Computed properties of Mo4MnGaSe8 (F-43m)

Mo4MnGaSe8 was modelled from Cr4MnGaSe8 (F-43m; itself a constructed crystal) by replacing Cr by Mo.

VASP relaxed the cell in r2SCAN, with PBE PAW potentials (Mn_pv, Ga_d, Se, Mo_sv), a 500 eV cutoff, Gaussian smearing of 0.1 eV. A copy was also relaxed with PBEsol (Quantum ESPRESSO) and the machine-learned potential MACE-MPA-0.

Computing times, on virtual CPUs of a shared Intel Xeon server
Method | k-points | One run
r2SCAN (VASP) | 5×5×5 | not given
PBEsol (Quantum ESPRESSO) | 5×5×5 | 3.3 min on 8 CPUs
r2SCAN+rVV10 (VASP) | 5×5×5 | not given
OFR2 (VASP) | 5×5×5 | not given
HSE06 (VASP) | 3×3×3 | not given
MACE-MPA-0 | n/a | under 1 s on 1 CPU
PBEsol+DMFT (w2dynamics) | 6×6×6 | not given
One run is the wall time to compute the 14-atom cell from scratch, at fixed geometry with those k-points, plus any analysis of its bands, orbitals and charges, which differs between methods. DMFT's k-points and times are for primitive cells, which can have fewer atoms, and one run covers its bands and all the iterations of its loop.

r2SCAN tends to overstate a metal's moments. The formation energy's elemental references include antiferromagnetic fcc Mn. Bulk Mo4MnGaSe8 was computed with one antiparallel order, which can lower its symmetry. At its relaxed geometry under PBEsol, the parallel order ends within 15 meV per magnetic atom, so the true order is left open. That test may not hold for r2SCAN, which finds much larger moments.

{"space_group": "F-43m (No. 216)", "abc_angstrom": [10.59, 10.59, 10.59], "angles": [90, 90, 90], "sites": [["Mo", "16e", 0.1487, 0.1487, 0.6487], ["Mn", "4a", 0, 0, 0], ["Ga", "4c", 0.25, 0.25, 0.25], ["Se", "16e", 0.1133, 0.1133, 0.3867], ["Se", "16e", 0.1246, 0.1246, 0.8754]]}

Property | r2SCAN | PBEsol | MACE-MPA-0
Formation energy (eV/atom) | −0.504 | −0.395 | −0.424
Spin moment per atom (μB) | 0.29 | 0.29 | n/a
Volume per atom (Å³) | 21.21 | 20.20 | 21.18
Bulk modulus (GPa) | n/a | n/a | 96

It has no band gap in r2SCAN, and the states at the Fermi level are mainly Mo d and Mn d. Dynamical mean-field theory (PBEsol+DMFT in w2dynamics; U = 6 eV and J = 0.76 eV on Mn d; U = 3.2 eV and J = 0.53 eV on Mo d; a static U of 3 eV on Se p) describes the paramagnet at 600 K. Such results depend on U and J, and some true Mott insulators stay metals. The paramagnet is a bad metal, in which d electrons of Mn scatter too strongly to form quasiparticles, so it has no mass enhancement. It has unscreened d moments of up to 3.5 μB.

At 0 K, MACE-MPA-0 finds no imaginary vibration at the zone centre.